Relaxed structures: Fm-3m Ag(100) on Fm-3m BaSe(100)

5 cells of Ag(100) on 2 of BaSe(100), with [031] along [001]; the film is strained by +2.4% and +2.4% in the plane and −3.3% along its normal. The learned potential PET-MAD placed the film on the substrate, for up to three pairs of terminations. DFT then relaxed up to 6 Å on each side of the interface, with the rest of the substrate held and the rest of the film rigid, and the same atoms of each slab alone.

The strained slab of Fm-3m Ag(100) alone (Ag30), relaxed in r2SCAN+rVV10:
30
Lattice="4.6734 4.6734 0 -4.6734 4.6734 0 0 0 23.04" pbc="T T F"
Ag 0.005 0.039 6.619
Ag 0.94 2.843 6.619
Ag -1.865 3.777 6.619
Ag 1.874 5.647 6.619
Ag -0.93 6.582 6.619
Ag -0.929 1.907 8.552
Ag 2.81 3.776 8.552
Ag 0.006 4.711 8.552
Ag -2.798 5.646 8.552
Ag 0.94 7.515 8.552
Ag 0.007 0.037 10.535
Ag 0.941 2.841 10.535
Ag -1.863 3.775 10.535
Ag 1.876 5.645 10.535
Ag -0.928 6.58 10.535
Ag -0.927 1.906 12.505
Ag 2.812 3.776 12.505
Ag 0.008 4.71 12.505
Ag -2.796 5.645 12.505
Ag 0.942 7.514 12.505
Ag 0.005 0.035 14.488
Ag 0.94 2.84 14.488
Ag -1.864 3.774 14.488
Ag 1.874 5.644 14.488
Ag -0.93 6.578 14.488
Ag -0.93 1.907 16.422
Ag 2.808 3.776 16.422
Ag 0.004 4.711 16.422
Ag -2.8 5.645 16.422
Ag 0.939 7.515 16.422
